Relaxed point defects in LaTmO3 (Pnma)

Each is one defect in a periodic cell, named by the atoms that it adds and removes. Nearby atoms may have rearranged, and its site needn't be the most stable one. Unless it was free, the lattice is the bulk crystal's, which may come from another functional.

One O vacancy (La16O47Tm16, charge +2), loosely relaxed in r2SCAN:
79
Lattice="0 0 11.656 -6.0173 -8.3924 5.828 6.0173 -8.3924 5.828" pbc="T T T"
Tm 0.002 -0.002 0.018
Tm -2.994 -4.183 2.961
La -0.296 -2.061 3.03
O 1.186 -3.625 4.053
O -1.809 -3.594 4.693
O -0.32 -6.293 5.105
Tm -0.01 -4.187 5.823
La -2.724 -6.297 5.926
La 3.286 -6.299 5.911
O 0.346 -2.089 6.532
O 1.788 -7.832 6.981
O 1.79 -4.753 6.98
O -4.244 -7.747 7.097
O -1.27 -7.786 7.587
O 4.786 -7.819 7.577
O -1.268 -4.798 7.584
O -2.682 -10.544 7.965
O 3.327 -10.484 8.057
Tm -2.998 -8.622 8.649
La 0.303 -6.292 8.61
Tm 2.99 -8.37 8.73
Tm 2.993 -4.22 8.73
La -0.237 -10.559 8.823
La -0.236 -2.035 8.821
O 2.686 -6.295 9.472
O 1.222 -12.037 9.936
O 1.193 -8.976 9.889
O -4.8 -8.818 9.858
O 1.193 -3.621 9.89
O -1.802 -12.038 10.505
O -1.844 -8.931 10.475
O 4.218 -8.888 10.496
O -1.836 -3.65 10.468
O -0.415 -6.295 10.878
O -0.298 -14.687 10.965
La 2.705 -10.395 11.483
La -3.267 -10.488 11.609
Tm -0.014 -8.392 11.634
Tm -0.014 -4.2 11.636
Tm 0.001 -12.588 11.676
Tm -5.99 -8.369 11.664
La 3.327 -6.298 11.75
La -2.649 -6.305 11.974
O 0.298 -10.487 12.391
O 0.295 -2.105 12.392
O -4.18 -7.85 12.836
O 1.815 -7.84 12.771
O 1.814 -4.749 12.774
O 1.771 -13.24 12.929
O -1.237 -13.171 13.4
O -1.235 -7.786 13.391
O 4.852 -7.846 13.443
O -1.238 -4.809 13.386
O 3.333 -10.435 13.792
O -2.686 -10.499 13.889
La 0.191 -14.688 14.434
Tm 3.021 -12.358 14.474
La 0.31 -6.295 14.495
Tm -2.998 -8.409 14.618
Tm 3.007 -8.369 14.569
Tm 3.006 -4.219 14.57
La -0.292 -10.525 14.684
O -3.296 -6.296 15.265
O 2.688 -6.294 15.276
O 1.224 -12.157 15.69
O 1.178 -8.954 15.703
O -4.798 -8.949 15.762
O -1.797 -12.093 16.323
O 4.213 -8.944 16.334
O -1.815 -8.993 16.356
O -0.245 -14.686 16.764
La -3.316 -10.584 17.31
La 2.749 -10.485 17.431
Tm 0.03 -12.614 17.489
Tm -0.011 -8.4 17.481
O 0.345 -10.501 18.189
O 1.838 -13.135 18.665
O -1.166 -13.129 19.268
La 0.286 -14.686 20.339

One O vacancy (La16O47Tm16, charge +1, atomic moments summing to 0.5 μB), relaxed in r2SCAN:
79
Lattice="0 0 11.656 -6.0173 -8.3924 5.828 6.0173 -8.3924 5.828" pbc="T T T"
Tm -0.002 -0.003 0.011
Tm -3.001 -4.196 2.941
La -0.298 -2.077 3.02
O 1.183 -3.642 4.045
O -1.807 -3.603 4.679
O -0.316 -6.294 5.101
Tm -0.004 -4.19 5.82
La -2.719 -6.294 5.946
La 3.294 -6.292 5.912
O 0.333 -2.092 6.535
O -4.231 -7.79 7.039
O 1.804 -7.838 6.971
O 1.801 -4.748 6.975
O -1.233 -7.816 7.578
O 4.802 -7.828 7.589
O -1.233 -4.772 7.577
O -2.692 -10.503 8.003
O 3.323 -10.487 8.044
La 0.274 -6.294 8.634
Tm -3.006 -8.518 8.695
Tm 2.994 -8.378 8.736
Tm 2.995 -4.212 8.737
La -0.265 -10.533 8.823
La -0.264 -2.06 8.825
O 2.676 -6.296 9.463
O 1.206 -12.04 9.912
O 1.192 -8.973 9.889
O -4.818 -8.88 9.868
O 1.193 -3.62 9.89
O -1.817 -12.042 10.513
O -1.827 -8.945 10.494
O 4.2 -8.903 10.514
O -1.82 -3.642 10.486
O -0.344 -6.296 10.921
O -0.31 -14.687 10.953
La 2.708 -10.437 11.521
La -3.282 -10.495 11.594
Tm -0.005 -8.397 11.645
Tm -0.004 -4.195 11.645
Tm -0.001 -12.587 11.668
Tm -5.999 -8.376 11.66
La 3.314 -6.293 11.737
La -2.666 -6.296 11.887
O 0.303 -10.49 12.387
O 0.302 -2.1 12.386
O -4.179 -7.843 12.812
O 1.831 -7.849 12.775
O 1.827 -4.738 12.779
O 1.782 -13.196 12.871
O -1.217 -13.158 13.414
O 4.852 -7.854 13.446
O -1.217 -7.808 13.399
O -1.219 -4.786 13.397
O 3.325 -10.476 13.83
O -2.694 -10.494 13.874
La 0.24 -14.689 14.446
Tm 3.012 -12.462 14.521
La 0.301 -6.297 14.485
Tm -3.002 -8.395 14.598
Tm 3.009 -8.385 14.568
Tm 3.007 -4.204 14.57
La -0.297 -10.51 14.678
O -3.31 -6.296 15.291
O 2.693 -6.295 15.27
O 1.205 -12.095 15.7
O -4.812 -8.944 15.739
O 1.178 -8.94 15.696
O -1.812 -12.078 16.337
O -1.812 -8.984 16.341
O 4.196 -8.941 16.344
O -0.283 -14.686 16.763
La -3.31 -10.548 17.351
La 2.736 -10.492 17.421
Tm 0.019 -12.605 17.487
Tm -0.004 -8.398 17.477
O 0.334 -10.497 18.19
O 1.835 -13.14 18.643
O -1.165 -13.122 19.274
La 0.294 -14.685 20.329

One La vacancy (La15O48Tm16, charge -3), loosely relaxed in r2SCAN:
79
Lattice="0 0 11.656 -6.0173 -8.3924 5.828 6.0173 -8.3924 5.828" pbc="T T T"
La -0.305 -2.156 3.031
O 1.198 -3.738 4.067
O -1.79 -3.644 4.646
O -0.341 -6.295 5.102
Tm -0.006 -8.395 5.858
La -2.719 -6.295 5.904
Tm -0.006 -4.196 5.861
La 3.311 -6.305 6.025
O 0.33 -2.122 6.537
O -4.023 -8.052 6.749
O 1.689 -7.775 7.075
O 1.688 -4.821 7.08
O 4.548 -7.912 7.33
O -1.225 -7.853 7.595
O -1.229 -4.741 7.591
O -2.732 -10.468 8.03
O 3.3 -10.514 8.052
Tm -2.974 -12.575 8.743
Tm 3.014 -8.39 8.741
Tm -3.118 -8.337 8.727
La 0.231 -6.296 8.651
Tm 3.014 -4.202 8.743
La -0.327 -10.517 8.819
La -0.326 -2.07 8.825
O -3.124 -6.294 9.466
O 2.645 -6.297 9.477
O 1.185 -12.038 9.857
O -4.761 -9.125 9.945
O 1.194 -8.985 9.915
O 1.202 -3.6 9.923
O -1.761 -11.926 10.446
O 4.231 -8.963 10.49
O -1.829 -8.872 10.519
O -1.827 -3.712 10.516
O -0.288 -14.686 10.848
O -0.237 -6.293 11.021
La 2.687 -10.56 11.576
La -3.259 -10.46 11.564
Tm -5.994 -8.386 11.607
Tm -0.002 -16.722 11.683
Tm -0.002 -12.652 11.68
Tm 0.026 -8.414 11.662
La -2.657 -6.303 11.695
La 3.28 -6.294 11.682
Tm 0.024 -4.175 11.662
O 0.284 -10.502 12.402
O 0.284 -2.088 12.4
O 1.994 -12.923 12.578
O -4.119 -7.884 12.729
O 1.866 -7.872 12.785
O 1.864 -4.714 12.787
O -1.476 -13.071 13.15
O 4.944 -8.047 13.538
O -1.126 -7.877 13.479
O -1.128 -4.713 13.477
O -2.715 -10.472 13.877
O 3.286 -10.512 13.856
La 0.349 -6.295 14.503
Tm 2.901 -12.645 14.556
Tm -3.025 -8.39 14.557
Tm 3.044 -8.406 14.571
La -0.306 -10.433 14.693
O 2.77 -6.294 15.236
O -3.338 -6.296 15.253
O -4.831 -8.945 15.687
O 1.193 -8.848 15.714
O 1.262 -11.857 15.777
O -1.787 -12.03 16.319
O 4.257 -9.053 16.274
O -1.79 -8.954 16.301
O -0.413 -14.687 17.252
Tm 0.025 -12.597 17.434
La 2.763 -10.507 17.396
La -3.33 -10.421 17.405
O 0.331 -10.471 18.191
O 1.899 -13.102 18.555
O -1.078 -12.938 19.362
La 0.272 -14.687 20.195
Tm 2.991 -12.594 20.384

One La vacancy (La15O48Tm16, charge -2, atomic moments summing to 0.8 μB), relaxed in r2SCAN:
79
Lattice="0 0 11.656 -6.0173 -8.3924 5.828 6.0173 -8.3924 5.828" pbc="T T T"
La -0.291 -2.146 3.03
O 1.194 -3.723 4.061
O -1.785 -3.621 4.639
O -0.329 -6.296 5.093
Tm -0.005 -8.394 5.849
La -2.703 -6.288 5.885
La 3.267 -6.293 5.922
Tm -0.004 -4.197 5.85
O 0.315 -2.122 6.537
O -4.01 -8.036 6.742
O 1.75 -7.801 7.015
O 1.736 -4.806 7.029
O 4.624 -7.792 7.397
O -1.212 -7.852 7.593
O -1.214 -4.735 7.593
O 3.333 -10.464 8.028
O -2.739 -10.466 8.056
Tm -2.982 -12.571 8.744
Tm -3.124 -8.327 8.723
La 0.199 -6.295 8.672
La -0.343 -10.514 8.812
Tm 2.966 -8.386 8.763
Tm 2.973 -4.209 8.757
La -0.343 -2.073 8.81
O -3.099 -6.296 9.476
O 2.611 -6.298 9.476
O 1.194 -12.019 9.858
O -4.772 -9.099 9.948
O 1.187 -8.974 9.906
O 1.19 -3.614 9.906
O -1.805 -12.006 10.531
O -1.826 -8.891 10.503
O 4.203 -8.925 10.499
O -1.819 -3.691 10.496
O -0.275 -14.687 10.828
O -0.236 -6.293 11.031
La -3.295 -10.458 11.546
Tm 0.05 -16.704 11.64
Tm 0.043 -12.67 11.645
La 2.7 -10.556 11.601
Tm -6.011 -8.39 11.616
Tm 0.011 -8.427 11.662
La -2.653 -6.291 11.714
La 3.252 -6.288 11.682
Tm 0.01 -4.159 11.662
O 0.287 -10.523 12.39
O 0.288 -2.062 12.39
O 2.003 -12.936 12.577
O -4.11 -7.902 12.72
O 1.866 -7.891 12.781
O 1.86 -4.697 12.786
O -1.399 -13.19 13.217
O -1.13 -7.891 13.476
O -1.129 -4.697 13.477
O 4.964 -8.093 13.584
O -2.684 -10.517 13.854
O 3.28 -10.512 13.888
La 0.328 -6.294 14.483
Tm 2.895 -12.654 14.556
Tm -3.018 -8.404 14.554
Tm 3.036 -8.409 14.573
La -0.293 -10.445 14.685
O -3.322 -6.297 15.227
O 2.756 -6.294 15.205
O -4.822 -8.966 15.687
O 1.19 -8.868 15.712
O 1.245 -11.882 15.775
O -1.813 -12.07 16.326
O -1.786 -8.978 16.296
O 4.202 -8.963 16.375
O -0.428 -14.689 17.331
Tm 0.007 -12.594 17.443
La 2.723 -10.526 17.377
La -3.316 -10.44 17.423
O 0.313 -10.47 18.191
O 1.901 -13.085 18.554
O -1.059 -12.896 19.405
La 0.282 -14.687 20.168
Tm 2.998 -12.579 20.38

One Tm vacancy (La16O48Tm15, charge -3), loosely relaxed in r2SCAN:
79
Lattice="0 0 11.656 -6.0173 -8.3924 5.828 6.0173 -8.3924 5.828" pbc="T T T"
La -0.276 -2.027 2.858
O 1.183 -3.617 4.054
O -1.844 -3.699 4.716
O -0.323 -6.292 5.154
Tm 0 -0.003 5.827
La 3.554 -6.621 5.923
La -2.75 -6.305 5.869
Tm 0.02 -4.181 5.854
O 0.305 -2.091 6.587
O 1.851 -7.967 6.973
O -3.981 -7.89 6.958
O 1.805 -4.831 6.997
O -1.235 -4.81 7.564
O -1.065 -7.959 7.698
O 4.777 -7.876 7.769
O -2.722 -10.483 8.025
O 3.323 -10.494 8.102
La 0.322 -6.272 8.592
Tm -3.009 -4.199 8.74
Tm 3.008 -4.2 8.74
La -0.31 -10.503 8.784
Tm -2.954 -8.386 8.762
Tm 2.984 -8.401 8.815
La -0.335 -1.946 8.992
O -3.288 -6.291 9.462
O 2.641 -6.288 9.514
O -4.859 -8.898 9.836
O 1.201 -12.023 9.903
O 1.151 -9.003 9.898
O 1.178 -3.603 9.871
O -1.785 -11.903 10.45
O -1.804 -3.65 10.514
O -1.843 -8.934 10.576
O 4.119 -8.887 10.635
O -0.344 -14.514 10.9
O -0.325 -6.324 10.879
La -3.338 -10.478 11.547
La 2.704 -10.521 11.571
Tm 0.041 -4.256 11.639
Tm -0.045 -12.535 11.672
Tm 0 -8.395 11.654
La -2.703 -6.268 11.74
La 3.336 -6.315 11.764
O 0.324 -10.466 12.431
O 0.345 -2.276 12.409
O -4.119 -7.901 12.676
O 1.843 -7.859 12.734
O 1.802 -13.14 12.796
O 1.783 -4.886 12.859
O -1.178 -13.187 13.441
O -1.151 -7.791 13.412
O -1.203 -4.771 13.407
O 4.86 -7.894 13.474
O -2.642 -10.502 13.799
O 3.287 -10.498 13.85
La 0.333 -14.845 14.319
Tm -2.985 -8.388 14.495
Tm 2.955 -8.403 14.547
La 0.311 -6.289 14.524
Tm -3.008 -4.199 14.57
Tm 3.007 -4.2 14.569
La -0.322 -10.517 14.718
O -3.323 -6.297 15.212
O 2.722 -6.307 15.285
O -4.777 -8.915 15.542
O 1.061 -8.825 15.609
O 1.237 -11.977 15.748
O -1.809 -11.96 16.315
O -1.853 -8.821 16.338
O 3.977 -8.894 16.355
O -0.307 -14.699 16.726
La 2.756 -10.483 17.449
La -3.553 -10.169 17.389
Tm -0.021 -12.609 17.455
Tm 0 -8.394 17.484
O 0.325 -10.497 18.154
O 1.845 -13.088 18.592
O -1.183 -13.169 19.257
La 0.275 -14.762 20.448

One Tm vacancy (La16O48Tm15, charge -2, atomic moments summing to 0.9 μB), loosely relaxed in r2SCAN:
79
Lattice="0 0 11.656 -6.0173 -8.3924 5.828 6.0173 -8.3924 5.828" pbc="T T T"
La -0.268 -2.04 2.869
O 1.185 -3.622 4.057
O -1.844 -3.699 4.717
O -0.326 -6.29 5.159
Tm 0 -0.002 5.827
La 3.535 -6.604 5.908
La -2.749 -6.302 5.867
Tm 0.016 -4.179 5.852
O 0.306 -2.089 6.594
O 1.855 -7.966 6.969
O -3.989 -7.902 6.959
O 1.808 -4.823 6.997
O -1.236 -4.812 7.563
O -1.07 -7.961 7.695
O 4.779 -7.885 7.757
O -2.721 -10.484 8.027
O 3.328 -10.493 8.098
La 0.315 -6.281 8.591
Tm -3.009 -4.199 8.741
Tm 3.009 -4.199 8.742
La -0.308 -10.502 8.783
Tm -2.952 -8.39 8.768
Tm 2.97 -8.407 8.817
La -0.338 -1.956 8.984
O -3.296 -6.293 9.454
O 2.65 -6.291 9.508
O -4.859 -8.899 9.837
O 1.203 -12.02 9.903
O 1.153 -9.003 9.902
O 1.182 -3.596 9.871
O -1.784 -11.907 10.453
O -1.8 -3.642 10.51
O -1.843 -8.933 10.575
O 4.122 -8.889 10.625
O -0.354 -14.514 10.901
O -0.325 -6.325 10.877
La -3.342 -10.482 11.542
La 2.702 -10.521 11.571
Tm 0.039 -4.258 11.64
Tm -0.04 -12.533 11.67
Tm 0 -8.395 11.655
La -2.705 -6.27 11.739
La 3.344 -6.306 11.77
O 0.324 -10.466 12.434
O 0.352 -2.277 12.41
O -4.124 -7.899 12.687
O 1.844 -7.858 12.735
O 1.798 -13.147 12.801
O 1.783 -4.883 12.857
O -1.183 -13.195 13.439
O -1.154 -7.789 13.408
O -1.205 -4.773 13.406
O 4.859 -7.893 13.474
O -2.65 -10.5 13.804
O 3.296 -10.497 13.857
La 0.34 -14.835 14.327
Tm -2.971 -8.384 14.494
Tm 2.953 -8.4 14.543
La 0.308 -6.29 14.528
Tm -3.008 -4.199 14.57
Tm 3.009 -4.199 14.569
La -0.316 -10.507 14.719
O -3.329 -6.298 15.213
O 2.721 -6.305 15.281
O -4.779 -8.906 15.554
O 1.066 -8.825 15.61
O 1.236 -11.976 15.747
O -1.809 -11.967 16.315
O -1.858 -8.822 16.344
O 3.987 -8.886 16.353
O -0.306 -14.7 16.717
La 2.748 -10.484 17.445
La -3.537 -10.191 17.4
Tm -0.016 -12.611 17.458
Tm 0.001 -8.394 17.482
O 0.325 -10.498 18.15
O 1.845 -13.088 18.593
O -1.183 -13.165 19.255
La 0.267 -14.749 20.441

One interstitial O atom (La16O49Tm16, charge -2), loosely relaxed in r2SCAN:
81
Lattice="0 0 11.656 -6.0173 -8.3924 5.828 6.0173 -8.3924 5.828" pbc="T T T"
La -0.261 -2.119 3.007
O 1.156 -3.716 4.039
O -1.85 -3.725 4.687
O -0.384 -6.345 5.126
La -2.92 -6.131 5.824
Tm -0.014 -4.239 5.843
Tm -0.009 -0.037 5.796
Tm -0.22 -8.429 5.866
La 3.282 -6.388 5.932
O -2.398 -8.289 6.337
O 0.274 -2.148 6.532
O 1.873 -8.002 6.872
O 1.777 -4.855 6.978
O -4.569 -7.461 7.248
O 4.728 -7.749 7.546
O -1.239 -4.803 7.571
O 3.325 -10.492 7.988
O -2.701 -10.487 8.107
O -0.691 -8.149 8.13
Tm -2.946 -8.305 8.554
Tm -2.98 -12.582 8.748
Tm 3.013 -8.418 8.729
La 0.333 -6.24 8.69
Tm -2.969 -4.167 8.774
La -0.289 -1.996 8.834
La -0.275 -10.398 8.869
O -3.238 -6.256 9.446
O 2.712 -6.298 9.421
O 1.158 -3.626 9.811
O 1.25 -12.057 9.896
O -4.783 -8.972 9.866
O 1.347 -8.998 10.034
O 4.28 -9.039 10.427
O -1.808 -11.95 10.478
O -1.773 -3.497 10.493
O -1.893 -8.759 10.59
O -0.254 -14.637 10.891
O -0.261 -6.21 10.974
La -3.321 -10.379 11.463
Tm -0.052 -12.552 11.61
La 2.705 -10.53 11.55
Tm 0.017 -4.101 11.639
Tm 0.027 -16.726 11.709
Tm 0.027 -8.342 11.656
La -2.692 -6.393 11.706
La 3.285 -6.197 11.701
O 0.281 -10.433 12.273
O 0.41 -2.014 12.384
O -4.152 -7.963 12.743
O 1.781 -12.895 12.828
O 1.802 -7.744 12.84
O 1.852 -4.669 12.775
O -1.207 -13.091 13.395
O -1.183 -7.738 13.382
O -1.115 -4.64 13.448
O 4.906 -7.974 13.486
O -2.738 -10.521 13.728
O 3.298 -10.454 13.874
La 0.24 -14.608 14.524
Tm -3.029 -12.543 14.512
Tm -2.929 -8.455 14.528
La 0.287 -6.246 14.499
La -0.176 -10.562 14.585
Tm 2.995 -8.355 14.564
O -3.284 -6.315 15.172
O 2.684 -6.279 15.293
O -4.772 -8.858 15.734
O 1.207 -12.098 15.763
O 1.246 -8.984 15.763
O -1.524 -9.339 15.913
O -1.875 -12.245 16.383
O 4.202 -8.827 16.365
O -0.319 -14.736 16.858
La -3.151 -10.447 17.401
La 2.644 -10.342 17.362
Tm 0.01 -12.613 17.527
O 0.229 -10.54 18.209
O 1.805 -13.228 18.634
O -1.207 -13.215 19.263
La 0.342 -14.742 20.277
Tm 3.016 -12.574 20.327

One interstitial O atom (La16O49Tm16, charge -1, atomic moments summing to 0.9 μB), loosely relaxed in r2SCAN:
81
Lattice="0 0 11.656 -6.0173 -8.3924 5.828 6.0173 -8.3924 5.828" pbc="T T T"
La -0.273 -2.133 2.992
O 1.145 -3.723 4.035
O -1.877 -3.745 4.713
O -0.369 -6.337 5.117
La -2.879 -6.106 5.827
Tm -0.01 -4.232 5.84
Tm -0.022 -0.031 5.798
La 3.296 -6.373 5.926
O -2.175 -8.274 6.548
O 0.279 -2.142 6.53
O 1.877 -7.984 6.868
O 1.781 -4.842 6.984
O -4.497 -7.509 7.177
O 4.743 -7.761 7.553
O -1.233 -4.82 7.574
O 3.33 -10.49 7.994
O -2.72 -10.498 8.118
O -0.766 -8.138 8.07
Tm 3.006 -8.414 8.729
Tm -3.006 -8.325 8.651
La 0.357 -6.194 8.703
Tm -2.994 -12.596 8.755
La -0.289 -10.463 8.847
Tm -2.977 -4.167 8.769
La -0.284 -1.998 8.83
O 2.71 -6.289 9.418
O -3.273 -6.259 9.454
O 1.147 -3.655 9.8
O 1.226 -12.055 9.884
O -4.812 -8.976 9.865
O 1.256 -8.961 9.945
O 4.245 -9.03 10.445
O -1.815 -11.964 10.486
O -1.776 -3.515 10.487
O -1.907 -8.768 10.595
O -0.281 -14.64 10.899
O -0.265 -6.213 10.962
La -3.329 -10.398 11.485
Tm -0.05 -12.555 11.617
La 2.695 -10.52 11.557
Tm 0.02 -8.347 11.648
Tm 0.014 -4.109 11.641
Tm 0.022 -16.736 11.697
La -2.697 -6.374 11.717
La 3.285 -6.206 11.698
O 0.288 -10.436 12.288
O 0.408 -2.026 12.377
O -4.166 -7.948 12.742
O 1.81 -12.912 12.795
O 1.812 -7.761 12.812
O 1.864 -4.654 12.758
O -1.185 -13.079 13.417
O -1.189 -7.74 13.378
O 4.906 -7.952 13.485
O -1.117 -4.632 13.454
O -2.725 -10.513 13.743
O 3.319 -10.465 13.858
La 0.254 -14.631 14.497
Tm -3.019 -12.541 14.516
Tm -2.948 -8.441 14.521
Tm 2.999 -8.364 14.548
La 0.28 -6.245 14.49
La -0.218 -10.542 14.6
O -3.292 -6.307 15.193
O 2.68 -6.292 15.287
O 1.19 -12.096 15.729
O 1.245 -8.995 15.738
O -4.746 -8.876 15.763
O -1.586 -9.266 15.979
O -1.883 -12.202 16.391
O 4.201 -8.847 16.354
O -0.33 -14.728 16.827
La -3.151 -10.474 17.433
La 2.673 -10.379 17.36
Tm 0.019 -12.616 17.507
Tm -0.1 -8.422 17.466
O 0.25 -10.539 18.196
O 1.808 -13.216 18.628
O -1.195 -13.179 19.265
La 0.329 -14.721 20.283
Tm 3.009 -12.575 20.333

One interstitial La atom (La17O48Tm16, charge +3), loosely relaxed in r2SCAN:
81
Lattice="0 0 11.656 -6.0173 -8.3924 5.828 6.0173 -8.3924 5.828" pbc="T T T"
La -0.254 -2.131 2.9
O 1.064 -3.858 3.838
O -1.826 -3.65 4.788
O -0.281 -6.334 5.115
Tm 0.296 -4.414 5.728
Tm -5.953 -8.355 5.901
Tm -0.009 -8.406 5.85
La 3.312 -6.474 5.931
La -2.702 -6.167 5.934
La -1.404 -2.106 6.479
O 0.757 -2.13 6.467
O 1.831 -7.945 7.01
O -4.203 -7.677 6.973
O 1.877 -4.915 7.018
O -1.123 -4.472 7.537
O 4.819 -7.873 7.617
O -1.201 -7.769 7.592
O -2.745 -10.506 8.007
O 3.342 -10.497 8.092
La 0.306 -6.273 8.631
Tm -3.034 -8.351 8.708
Tm 3.015 -12.571 8.787
La -0.426 -10.482 8.773
Tm 3.029 -8.422 8.781
Tm 3.051 -4.264 8.781
La -0.187 -2.102 9.287
O -3.319 -6.265 9.454
O 2.67 -6.346 9.515
O -4.937 -8.819 9.685
O 1.095 -12.023 9.877
O 1.09 -8.943 9.874
O 1.277 -3.67 9.967
O -1.861 -12.106 10.452
O -1.859 -8.884 10.458
O -1.777 -3.623 10.531
O 4.183 -8.95 10.622
O -0.343 -14.754 10.889
O -0.346 -6.24 10.885
La 1.934 -10.483 11.396
Tm -5.724 -8.197 11.54
Tm -0.137 -12.752 11.609
Tm -0.144 -8.237 11.625
La -2.936 -10.494 11.732
Tm 0.063 -4.253 11.722
La 3.314 -6.448 11.76
La -2.711 -6.139 11.764
O -0.141 -10.495 12.26
O 0.351 -2.106 12.268
O 1.754 -12.993 12.773
O 1.765 -8.023 12.761
O -4.145 -7.707 12.842
O 1.818 -4.923 12.79
O -1.254 -13.23 13.374
O 4.913 -8.168 13.375
O -1.261 -7.736 13.377
O -1.198 -4.704 13.448
O 3.039 -10.505 13.908
O -2.642 -10.495 14.017
La 0.312 -14.673 14.452
La 0.31 -6.296 14.466
Tm 2.996 -4.262 14.53
Tm 2.987 -12.584 14.615
Tm 2.978 -8.422 14.616
Tm -2.96 -8.34 14.613
La -0.259 -10.509 14.736
O 2.707 -6.353 15.273
O -3.351 -6.257 15.348
O 1.213 -12.064 15.775
O 1.22 -8.963 15.778
O -4.751 -8.917 15.788
O -1.747 -12.048 16.308
O -1.752 -8.955 16.314
O 4.238 -8.982 16.363
O -0.275 -14.674 16.758
La -3.198 -10.5 17.346
Tm -0.01 -12.604 17.514
La 2.683 -10.497 17.454
O 0.226 -10.506 18.205
O 1.823 -13.064 18.676
O -1.221 -13.281 19.227
La 0.297 -14.754 20.288

One interstitial La atom (La17O48Tm16, charge +2, atomic moments summing to 0.8 μB), loosely relaxed in r2SCAN:
81
Lattice="0 0 11.656 -6.0173 -8.3924 5.828 6.0173 -8.3924 5.828" pbc="T T T"
La -0.254 -2.111 2.921
O 1.083 -3.871 3.784
O -1.66 -3.664 4.646
O -0.265 -6.335 5.123
Tm 0.312 -4.37 5.694
Tm 0.003 -8.397 5.867
Tm -5.95 -8.349 5.898
La 3.308 -6.441 5.941
La -2.671 -6.141 5.946
O 0.73 -2.112 6.3
La -1.491 -2.115 6.409
O -4.167 -7.693 6.931
O 1.823 -7.916 7.026
O 1.881 -4.878 7.029
O -1.144 -4.508 7.508
O 4.79 -7.85 7.578
O -1.196 -7.74 7.585
O -2.722 -10.503 7.996
O 3.345 -10.498 8.033
La 0.306 -6.249 8.615
Tm -3.011 -8.353 8.697
Tm 3.008 -12.542 8.81
La -0.379 -10.493 8.775
Tm 3.014 -8.454 8.802
Tm 3.047 -4.284 8.807
La -0.237 -2.105 9.254
O 2.679 -6.361 9.533
O -3.316 -6.277 9.46
O -4.939 -8.739 9.609
O 1.105 -12.009 9.908
O 1.1 -8.971 9.901
O 1.236 -3.689 9.933
O -1.851 -12.109 10.451
O 4.341 -8.958 10.481
O -1.854 -8.912 10.453
O -1.771 -3.636 10.533
O -0.347 -14.757 10.879
O -0.36 -6.24 10.873
Tm -5.709 -8.247 11.522
Tm -0.137 -12.775 11.618
La 1.88 -10.484 11.634
Tm -0.152 -8.217 11.616
Tm 0.061 -4.255 11.72
La -2.899 -10.519 11.784
La 3.342 -6.453 11.778
La -2.722 -6.144 11.78
O 0.356 -2.106 12.246
O -0.253 -10.497 12.325
O 1.733 -12.988 12.803
O 1.726 -8.014 12.798
O 1.832 -4.92 12.768
O -4.139 -7.73 12.854
O 4.869 -8.111 13.333
O -1.259 -13.235 13.394
O -1.274 -7.742 13.384
O -1.229 -4.745 13.409
O -2.687 -10.5 14.081
O 3.108 -10.506 14.056
La 0.303 -14.706 14.482
La 0.3 -6.287 14.48
Tm 3.009 -4.26 14.52
Tm 2.99 -12.605 14.615
Tm 2.985 -8.404 14.61
Tm -2.97 -8.327 14.631
La -0.315 -10.51 14.795
O 2.701 -6.342 15.281
O -3.338 -6.25 15.363
O 1.206 -12.069 15.781
O 1.209 -8.954 15.779
O -4.785 -8.91 15.758
O -1.754 -12.051 16.335
O -1.76 -8.952 16.339
O 4.242 -8.967 16.365
O -0.265 -14.675 16.778
La -3.224 -10.508 17.36
La 2.695 -10.506 17.413
Tm -0.001 -12.609 17.529
O 0.255 -10.503 18.2
O 1.799 -13.098 18.71
O -1.211 -13.289 19.229
La 0.302 -14.766 20.269

One interstitial Tm atom (La16O48Tm17, charge +3), loosely relaxed in r2SCAN:
81
Lattice="0 0 11.656 -6.0173 -8.3924 5.828 6.0173 -8.3924 5.828" pbc="T T T"
Tm 2.965 -4.148 2.906
La -0.333 -2.122 3.041
O 1.255 -3.532 4.116
O -1.753 -3.781 4.722
O 0.096 -6.296 5.22
La 3.06 -6.296 5.859
Tm 0.144 -4.054 5.871
La -1.974 -6.307 6.073
O 0.345 -2.035 6.593
O -4.206 -7.737 6.805
O 1.846 -7.876 7.053
O 1.839 -4.711 7.053
O -1.106 -7.847 7.608
O -1.114 -4.75 7.602
O 4.864 -7.946 7.743
O -2.665 -10.445 7.979
O 3.284 -10.551 8.07
Tm -3.035 -8.362 8.695
La 0.395 -6.293 8.714
La -0.301 -10.563 8.843
Tm 3.007 -8.449 8.797
La -0.299 -2.033 8.848
O -3.344 -6.292 9.378
O 2.705 -6.296 9.5
O -4.85 -8.883 9.837
O 1.197 -9.086 9.929
O 1.207 -3.507 9.934
O 1.097 -12.456 9.959
O -1.867 -11.88 10.483
O 4.201 -9.084 10.529
O -1.861 -8.815 10.49
O -1.848 -3.757 10.478
O -0.597 -14.689 11.019
O -0.229 -6.293 10.955
Tm 1.422 -14.661 11.078
La 2.723 -10.607 11.559
La -3.308 -10.31 11.576
Tm 5.967 -8.408 11.601
Tm 0.001 -8.393 11.653
La -2.689 -6.305 11.67
Tm 0.001 -4.194 11.652
Tm -0.265 -12.39 11.759
La 3.207 -6.295 11.798
O 0.292 -10.467 12.408
O 0.294 -2.117 12.401
O 1.804 -13.217 12.641
O -4.237 -7.8 12.802
O 1.744 -7.823 12.861
O 1.745 -4.759 12.86
O 4.747 -7.859 13.364
O -1.217 -7.836 13.403
O -1.225 -4.755 13.393
O -1.17 -13.062 13.554
O 3.353 -10.529 13.803
O -2.729 -10.434 13.897
La 0.283 -6.292 14.423
Tm 2.984 -12.616 14.52
La 0.236 -14.69 14.554
Tm -3.01 -12.535 14.622
Tm 2.97 -8.437 14.561
Tm -3.002 -8.344 14.569
Tm -2.999 -4.248 14.566
La -0.331 -10.459 14.707
O 2.695 -6.291 15.214
O -3.11 -6.297 15.394
O 1.176 -12.09 15.671
O 1.257 -9.052 15.77
O -4.921 -8.547 15.776
O 4.157 -9.096 16.309
O -1.81 -11.9 16.351
O -1.75 -8.812 16.382
O -0.366 -14.686 16.838
Tm -0.043 -12.573 17.427
La 2.721 -10.654 17.402
La -3.293 -10.376 17.385
Tm 0.154 -8.534 17.529
Tm 5.765 -8.577 17.58
O 0.35 -10.555 18.249
O 1.781 -13.187 18.631
O -1.269 -13.111 19.193
La 0.163 -14.685 19.976
